Relaxed structures: amorphous Hf62Al38 oxynitride with 50% N

A learned potential made each cell by melting and quenching, and DFT then relaxed it at 0 K.

A cell of the glass, with its volume free (Al15Hf25N29O29), relaxed in r2SCAN+rVV10:
98
Lattice="10.6004 0 0 0 10.6004 0 0 0 10.6004" pbc="T T T"
Hf 0.984 4.974 0.064
N 9.724 8.915 0.218
N 7.732 1.09 0.33
N 8.108 3.862 0.331
O 6.755 6.498 0.408
Al 3.748 2.599 0.519
Hf 2.979 8.372 0.568
N 1.431 6.947 0.696
N 5.21 3.635 0.863
O 5.051 0.999 1.249
O 6.871 9.093 1.236
Al 1.23 0.778 1.273
Hf 4.602 5.463 1.379
Hf 8.642 10.162 1.533
Hf 6.767 2.579 1.552
N 2.307 9.921 1.613
N 0.29 3.889 1.662
Al 9.148 4.4 1.758
N 2.623 1.966 1.902
Hf 10.383 7.447 1.858
O 10.231 0.76 2.091
O 4.209 7.685 2.088
Al 3.634 0.43 2.243
Hf 7.259 7.17 2.312
O 2.914 5.035 2.503
N 8.998 6.015 2.695
N 5.97 5.68 2.893
O 9.01 8.672 2.924
O 8.381 3.346 3.003
Hf 1.645 3.407 3.019
N 7.629 0.472 3.437
O 5.836 2.57 3.478
O 1.065 7.48 3.531
Al 4.801 8.431 3.57
O 4.549 10.221 3.607
Hf 9.386 1.607 3.781
O 6.551 8.336 3.84
O 0.775 1.988 4.155
Hf 2.494 6.119 4.213
Hf 5.688 4.365 4.347
Hf 5.858 0.91 4.558
N 0.785 4.756 4.651
Hf 9.274 4.84 4.661
Hf 8.191 9.298 4.818
O 3.749 4.422 4.912
N 4.26 7.32 4.945
O 3.149 1.555 5.143
Al 0.611 8.028 5.199
N 9.806 0.16 5.325
O 9.033 2.878 5.417
O 9.488 7.782 5.383
O 1.826 9.302 5.514
Hf 1.409 0.631 5.586
N 6.854 5.206 5.74
Al 3.587 3.007 6.009
N 7.069 0.163 6.111
O 5.347 2.47 6.136
N 1.713 6.807 6.122
Al 5.868 6.78 6.099
O 7.13 8.042 6.377
Hf 3.324 7.994 6.589
Hf 8.699 1.257 6.738
N 9.423 5.366 6.665
Hf 0.864 5.105 6.822
O 4.449 9.703 7.002
Al 8.666 7.141 7.067
N 2.477 3.757 7.293
Al 7.773 4.664 7.314
Al 6.195 9.946 7.487
N 1.63 0.865 7.609
N 4.677 6.777 7.606
Al 5.964 2.463 7.862
N 7.794 2.867 7.982
N 9.724 8.236 8.037
O 5.112 3.862 8.418
N 9.345 0.465 8.518
O 5.623 0.827 8.532
N 7.496 6.114 8.457
Hf 3.649 5.086 8.638
O 1.435 5.964 8.697
Hf 3.445 10.428 8.674
Al 0.527 10.57 8.836
Hf 1.772 2.562 8.877
N 6.971 9.139 8.955
Al 8.767 9.346 9.114
O 0.02 3.59 9.153
N 1.827 9.17 9.169
Hf 5.888 7.361 9.262
Hf 0.426 7.667 9.409
O 3.369 1.508 9.729
Hf 8.951 2.346 9.689
N 4.479 9.16 9.925
Al 8.04 5.545 10.116
O 0.653 1.183 10.216
N 2.703 3.967 10.203
O 4.207 6.418 10.203
Hf 6.058 10.376 10.503
O 9.703 6.092 10.57

A cell of the glass, with its volume free (Al15Hf25N29O29), relaxed in r2SCAN+rVV10:
98
Lattice="10.6102 0 0 0 10.6102 0 0 0 10.6102" pbc="T T T"
O 3.92 0.994 0.016
O 10.512 4.553 0.24
O 10.442 7.261 0.213
N 0.147 1.841 0.284
O 2.757 3.907 0.273
O 4.968 6.307 0.323
Al 10.015 8.988 0.347
Hf 1.761 0.492 0.432
O 7.752 7.149 0.571
N 8.525 9.988 0.61
Hf 6.876 3.479 0.895
N 8.008 1.815 1.018
N 5.918 9.4 0.997
Al 6.833 0.417 1.109
Hf 9.146 5.754 1.259
Hf 3.751 5.374 1.474
O 3.275 9.493 1.538
Al 4.254 1.945 1.628
N 0.491 9.848 1.579
Hf 0.994 3.465 1.655
N 2.449 1.711 1.983
O 5.013 3.612 1.998
Hf 7.598 8.561 1.973
Hf 9.591 0.826 2.054
O 2.278 6.706 2.076
N 5.519 0.891 2.486
N 7.734 4.571 2.571
Al 4.879 9.607 2.617
O 10.471 4.944 2.719
O 9.077 7.309 2.734
Hf 1.734 8.666 2.726
O 2.349 4.026 3.119
N 10.556 2.297 3.251
O 8.481 10.192 3.254
N 4.4 5.874 3.425
N 6.246 8.685 3.616
Hf 1.898 1.731 3.949
Hf 5.919 4.518 3.863
O 3.618 8.784 3.869
Hf 9.242 3.869 3.976
O 1.598 10.377 4.049
Hf 2.257 5.806 4.102
N 0.863 7.511 4.32
Al 9.615 7.281 4.422
Hf 5.871 1.4 4.489
O 7.65 2.645 4.586
Al 7.624 9.501 4.655
Hf 5.067 7.344 4.768
N 3.925 0.894 4.932
Al 3.043 9.965 5.091
N 5.038 3.259 5.245
O 9.322 5.662 5.218
N 6.314 5.797 5.439
O 1.271 4.833 5.603
N 8.453 8.197 5.573
N 7.078 0.243 5.781
O 9.808 3.267 5.988
N 3.182 6.72 5.963
Al 1.42 7.737 6.035
O 2.018 2.169 6.082
Al 3.84 2.215 6.27
O 5.155 8.732 6.324
Hf 8.285 1.823 6.574
N 2.235 9.304 6.583
Al 10.36 5.067 6.692
Hf 7.844 6.541 6.698
Al 5.673 4.409 6.773
Al 0.537 2.543 6.949
N 6.899 3.096 7.371
Hf 2.354 5.27 7.357
N 0.571 6.78 7.369
N 10.175 1.037 7.467
Hf 6.766 9.457 7.504
O 3.92 3.945 7.564
Hf 3.7 8.142 7.707
O 4.492 1.479 7.8
O 8.959 5.219 7.756
Hf 1.229 10.496 7.993
N 0.895 3.921 8.119
N 6.337 5.608 8.11
O 7.778 7.922 8.266
Al 6.096 1.9 8.51
N 7.319 0.529 8.556
Al 7.742 4.25 8.615
O 2.818 6.564 8.844
N 5.33 8.614 8.883
O 2.041 1.383 9.047
O 8.922 2.832 9.019
Hf 0.994 7.588 9.201
Hf 3.582 2.772 9.333
N 2.544 9.151 9.313
N 10.544 9.588 9.297
Hf 9.113 0.751 9.543
Al 10.518 3.353 9.583
Hf 6.417 6.923 9.635
N 5.539 2.846 10.008
O 7.807 4.829 10.353
Hf 4.315 9.616 10.356

A cell of the glass, with its volume free (Al16Hf25N30O29), relaxed in r2SCAN+rVV10:
100
Lattice="10.6483 0 0 0 10.6483 0 0 0 10.6483" pbc="T T T"
Hf 7.983 6.279 0.13
Hf 3.229 7.048 0.198
Hf 2.698 2.792 0.338
N 7.913 1.063 0.449
O 0.852 1.409 0.41
N 10.291 9.72 0.519
N 2.416 9.219 0.625
Hf 9.471 2.367 0.793
N 3.416 5.103 0.922
N 5.192 0.131 1.068
O 9.023 4.387 1.151
Hf 0.456 7.928 1.245
Al 5.623 8.898 1.157
N 0.961 3.868 1.539
N 7.373 9.156 1.501
Hf 5.162 4.194 1.605
O 9.319 7.009 1.734
Al 6.981 0.299 1.866
O 4.486 7.923 2.077
Hf 0.516 0.171 2.175
O 2.182 7.132 2.221
N 3.837 2.612 2.266
O 6.841 6.477 2.332
Al 4.151 0.831 2.451
O 2.429 0.384 2.704
N 9.982 1.696 2.66
Hf 2.225 5.206 2.658
N 6.871 3.795 2.785
Al 7.868 8.056 2.938
Hf 8.39 5.061 2.986
Hf 2.879 9.002 3.043
N 0.766 8.972 3.118
Al 0.349 3.104 3.164
O 7.123 1.006 3.476
N 4.047 5.04 3.69
Hf 5.109 6.839 3.729
O 4.579 10.297 3.676
O 8.849 9.343 3.795
Al 3.507 3.116 3.996
Al 6.59 2.647 4.128
N 1.746 3.541 4.24
O 9.719 3.94 4.218
O 8.631 6.798 4.203
O 0.727 6.269 4.306
O 6.478 8.368 4.283
Al 8.131 0.074 4.685
O 3.831 8.136 4.735
Hf 10.379 8.077 4.659
N 4.968 2.816 5.026
O 5.975 5.909 5.276
Al 5.093 9.619 5.279
Al 9.337 2.626 5.535
N 9.533 0.832 5.567
O 7.574 2.84 5.633
Al 4.684 4.657 5.643
Hf 0.918 4.819 5.68
O 6.738 0.048 5.912
Hf 7.415 7.268 5.928
O 1.033 9.158 5.918
O 4.19 0.112 6.334
O 2.921 4.807 6.4
N 9.146 8.386 6.459
Hf 5.798 2.102 6.839
N 10.266 3.529 6.886
O 5.575 4.318 7.117
O 8.267 5.842 7.081
N 6.053 8.327 7.075
Hf 10.067 10.265 7.071
N 0.963 6.372 7.334
Hf 1.916 8.259 7.419
Al 6.778 9.946 7.587
O 4.1 2.349 7.871
Al 3.817 0.56 7.988
Hf 8.526 4.097 8.11
Al 2.371 5.334 8.076
O 0.703 0.948 8.156
Hf 9.708 7.179 8.157
Al 0.542 2.701 8.304
O 8.383 10.401 8.341
O 2.963 9.65 8.549
N 6.939 2.868 8.589
N 0.357 8.859 8.551
N 5.585 0.22 8.658
N 3.801 6.263 8.782
Hf 5.703 7.288 8.842
Hf 4.983 4.288 8.995
N 1.801 3.856 9.191
N 9.298 5.508 9.416
O 9.868 2.977 9.499
N 7.955 7.85 9.489
Hf 1.266 10.341 9.825
O 3.072 0.958 9.901
Hf 6.207 1.588 9.985
N 6.231 5.53 10.091
N 4.891 8.415 10.22
Hf 8.47 9.679 10.338
Al 3.969 10.042 10.305
Hf 0.351 4.867 10.43
N 1.18 6.671 10.424
N 4.826 2.979 10.587

A cell of the glass, with its volume free (Al16Hf26N30O31), relaxed in r2SCAN+rVV10:
103
Lattice="10.9349 0 0 0 10.9349 0 0 0 10.9349" pbc="T T T"
Hf 1.208 8.972 0.004
N 8.187 8.705 0.162
O 2.709 7.777 0.314
Hf 3.201 1.156 0.467
Hf 4.576 6.582 0.607
N 1.257 2.219 0.801
O 1.041 5.635 1.025
N 6.99 3.088 1.055
N 6.401 5.739 1.06
Al 10.473 6.512 1.082
Hf 2.225 4.059 1.312
O 1.779 10.523 1.296
O 6.71 0.111 1.389
O 3.9 2.81 1.396
Hf 8.351 1.501 1.464
O 10.719 8.266 1.605
O 5.14 8.523 1.655
Al 9.152 9.164 1.667
O 9.908 10.868 1.676
Al 0.544 0.819 1.882
Hf 8.347 4.698 1.885
O 4.21 0.332 2.06
O 3.696 5.434 2.129
Hf 5.412 3.935 2.246
N 9.29 2.958 2.601
O 9.744 5.953 2.737
Hf 3.636 9.553 2.9
Al 5.809 0.564 2.966
N 8.005 8.807 3.049
Al 6.259 8.451 3.06
O 1.437 4.133 3.263
O 2.671 7.779 3.312
O 0.601 1.515 3.546
O 7.855 0.868 3.587
N 5.725 2.269 3.639
Al 10.827 3.184 3.593
N 7.258 4.672 3.586
Hf 2.639 5.724 3.903
N 5.365 9.916 4.025
O 4.505 4.568 4.113
O 2.132 10.302 4.073
O 5.503 7.336 4.211
Hf 0.954 8.577 4.34
Hf 7.68 2.757 4.449
Hf 8.393 10.092 4.513
O 0.72 6.542 4.586
Hf 9.708 5.773 4.872
Al 4.708 3.013 4.996
Hf 6.244 5.626 5.025
N 10.119 9.218 5.087
Hf 1.735 0.989 5.237
N 9.947 3.763 5.16
O 3.174 2.239 5.308
N 8.016 6.54 5.792
N 2.913 5.543 5.856
Hf 5.615 8.748 5.898
N 6.096 3.768 6.019
O 1.777 8.511 6.078
N 7.414 9.645 6.278
O 0.009 1.246 6.394
N 8.091 1.908 6.453
Al 9.835 2.589 6.606
Hf 1.585 6.733 6.781
Hf 9.375 8.293 6.859
N 10.468 6.43 7.026
O 2.013 10.931 6.976
N 5.527 6.724 7.052
Al 4.073 5.547 7.231
O 4.946 1.009 7.274
Al 7.227 3.389 7.373
Hf 6.889 0.466 7.544
Al 7.297 6.395 7.526
N 4.657 9.355 7.556
Al 0.352 10.921 7.759
O 4.095 3.983 8.01
O 9.884 3.414 8.194
N 9.984 9.718 8.206
N 3.024 6.773 8.321
Al 4.827 2.407 8.373
Al 4.629 7.755 8.447
Hf 3.435 10.756 8.395
N 7.758 4.882 8.46
N 8.288 7.531 8.585
N 6.591 2.316 8.77
Hf 9.895 5.454 8.762
O 0.599 1.051 9.084
Al 2.871 3.731 9.294
N 1.071 4.421 9.292
O 1.935 9.742 9.322
O 7.205 10.363 9.261
Al 8.645 9.245 9.355
N 3.394 1.937 9.453
Hf 0.028 2.588 9.95
Hf 1.917 6.185 9.995
N 5.571 7.704 10.034
Hf 7.683 3.391 10.104
O 0.175 7.309 10.131
O 4.359 10.584 10.348
Hf 7.516 6.838 10.478
N 9.11 2.073 10.593
N 3.456 4.956 10.613
N 9.17 5.489 10.912
Hf 6.055 9.693 10.896

A cell of the glass, with its volume free (Al15Hf25N29O29), relaxed in r2SCAN+rVV10:
98
Lattice="10.6812 0 0 0 10.6812 0 0 0 10.6812" pbc="T T T"
N 5.786 1.001 0.084
O 3.104 2.563 0.15
N 8.672 0.995 0.317
O 8.161 4.187 0.32
O 9.25 6.81 0.389
N 4.568 8.289 0.431
N 0.406 2.713 0.59
Al 4.566 10.185 0.558
N 2.871 5.603 0.679
Al 2.732 7.51 0.71
O 6.898 6.155 1.214
Al 7.21 0.465 1.292
N 5.295 3.686 1.325
O 0.7 10.47 1.255
Al 6.979 4.366 1.627
Hf 1.205 4.329 1.664
Hf 10.093 1.241 1.803
Al 3.986 4.88 1.914
N 6.965 9.43 1.926
Al 5.075 1.886 2.022
O 4.47 0.188 2.193
Hf 5.73 7.773 2.227
Hf 8.916 6.602 2.328
N 2.235 8.058 2.366
O 6.892 1.819 2.466
O 10.356 5.228 2.575
Hf 0.955 9.39 3.014
N 2.766 4.088 3.115
O 4.467 6.171 3.098
O 0.146 2.783 3.19
N 7.8 4.453 3.311
N 9.916 8.143 3.311
N 9.364 0.254 3.512
N 7.283 7.248 3.648
Hf 8.016 9.269 3.646
O 4.617 8.722 3.731
O 1.974 0.476 3.911
N 4.67 1.931 3.943
Al 3.113 7.698 3.947
Al 4.904 10.557 4.02
Hf 6.553 2.822 4.219
Hf 2.747 2.404 4.321
Hf 9.69 3.96 4.268
Al 6.986 5.716 4.553
Al 3.897 5.076 4.657
N 6.791 10.6 4.833
O 5.627 4.599 4.875
N 1.573 8.636 4.97
O 10.516 5.723 5.101
Hf 10.423 7.705 5.279
N 2.894 6.47 5.412
Hf 8.678 0.743 5.507
N 8.162 2.745 5.521
O 4.211 10.416 5.717
Hf 2.015 10.438 5.825
N 3.157 3.802 5.852
O 0.086 3.361 5.964
O 8.738 8.493 6.013
O 7.837 5.561 6.117
Hf 1.43 4.9 6.177
N 10.566 0.238 6.302
O 2.236 1.65 6.47
Hf 6.03 9.925 6.733
Hf 2.388 7.599 7.143
N 6.046 7.988 7.1
O 0.368 8.198 7.325
Hf 7.994 3.885 7.436
Hf 0.369 1.922 7.492
Al 3.217 2.899 7.479
Hf 7.853 7.166 7.497
N 7.885 0.086 7.563
O 2.695 9.575 7.622
N 1.294 5.964 7.852
Hf 9.827 9.8 7.971
O 4.092 1.611 8.339
N 9.222 2.527 8.398
O 6.612 2.993 8.639
N 1.588 3.232 8.581
O 4.092 4.126 8.626
O 3.615 6.843 8.602
Al 3.613 10.655 8.636
N 8.918 5.339 8.658
O 5.182 9.882 8.696
N 8.936 8.229 8.87
N 0.651 0.458 9.103
Hf 5.213 7.826 9.095
Hf 7.648 1.281 9.239
O 6.615 6.455 9.211
Hf 10.562 6.995 9.322
Hf 2.488 5.111 9.359
Hf 9.838 3.767 9.942
Hf 4.904 2.812 9.986
Al 1.612 1.982 10.064
N 1.397 8.077 10.159
Al 7.893 5.936 10.283
Al 1.32 9.886 10.336
O 3.026 10.548 10.311
O 0.551 5.2 10.395

A cell of the glass, with its volume free (Al15Hf25N29O29), relaxed in r2SCAN+rVV10:
98
Lattice="10.7774 0 0 0 10.7774 0 0 0 10.7774" pbc="T T T"
O 9.717 0.442 0.168
Al 4.141 3.574 0.273
Hf 0.918 4.1 0.387
Hf 1.135 0.565 0.579
Al 9.335 2.122 0.655
O 2.422 7.121 0.762
Al 9.994 9.331 0.777
N 6.019 0.038 1.083
Hf 6.651 5.353 1.122
O 2.803 3.929 1.319
N 5.418 6.943 1.297
N 0.377 2.36 1.4
O 10.004 7.458 1.399
N 2.993 0.434 1.465
Hf 6.56 1.986 1.698
N 5.412 3.676 1.677
N 8.542 9.94 2.01
O 8.441 2.645 2.219
N 0.623 5.09 2.228
N 0.617 9.98 2.166
N 7.861 5.58 2.631
Al 6.879 10.208 2.624
Hf 1.944 6.715 2.664
Hf 9.774 6.165 3.031
O 3.158 8.456 3.037
Hf 3.887 4.019 3.179
Hf 4.994 7.556 3.195
Hf 2.419 10.255 3.2
Hf 0.444 3.017 3.331
Hf 9.902 10.362 3.467
N 6.581 1.123 3.657
N 3.511 5.927 3.72
N 5.927 9.246 3.794
O 0.545 7.403 3.931
O 2.309 2.917 4.012
N 10.072 1.47 4.303
Hf 8.175 2.366 4.314
O 10.084 4.314 4.342
Al 7.424 5.668 4.407
Al 5.325 10.758 4.725
N 3.505 0.487 4.839
N 6.028 6.723 4.825
N 4.733 3.582 4.988
N 8.94 6.694 4.982
O 1.058 9.929 5.061
N 8.995 9.5 5.19
Al 3.428 2.31 5.348
N 7.665 4.102 5.333
Hf 7.165 8.421 5.545
Hf 10.482 8.043 5.675
Hf 4.274 5.963 5.862
Al 2.165 0.182 6.221
O 7.988 1.511 6.156
Al 6.131 3.711 6.238
Hf 9.573 4.894 6.223
N 5.824 10.027 6.397
Hf 9.551 0.303 6.487
O 3.981 7.784 6.486
O 0.114 6.408 6.835
O 2.853 5.031 7.01
O 0.61 0.863 7.128
N 2.836 2.176 7.052
N 5.494 5.078 7.306
O 0.142 3.768 7.394
N 7.79 7.76 7.415
O 5.716 2.485 7.469
O 10.491 9.207 7.518
Hf 6.616 0.674 7.611
O 2.566 9.969 7.682
O 8.4 4.8 7.88
Hf 4.478 9.101 7.916
Al 1.287 2.441 8.091
Hf 3.967 3.542 8.154
Hf 1.367 5.518 8.222
Hf 6.863 6.232 8.345
N 8.462 10.754 8.266
Al 8.864 8.925 8.371
Al 0.943 10.318 8.554
O 5.368 7.506 8.939
O 2.398 7.028 9.051
N 5.768 10.45 9.156
N 2.055 3.876 9.344
O 1.351 1.147 9.4
Al 9.132 4.674 9.446
O 10.52 5.829 9.819
O 4.343 2.182 10.019
O 4.679 4.942 10.042
O 3.63 9.045 10.098
Al 1.977 8.282 10.249
N 8.727 8.665 10.176
N 0.704 9.47 10.209
O 9.845 3.378 10.29
N 7.854 5.752 10.262
Hf 4.222 6.878 10.43
Hf 7.676 10.53 10.434
Al 9.235 6.981 10.643
Hf 4.398 0.181 10.681
O 7.634 1.858 10.734
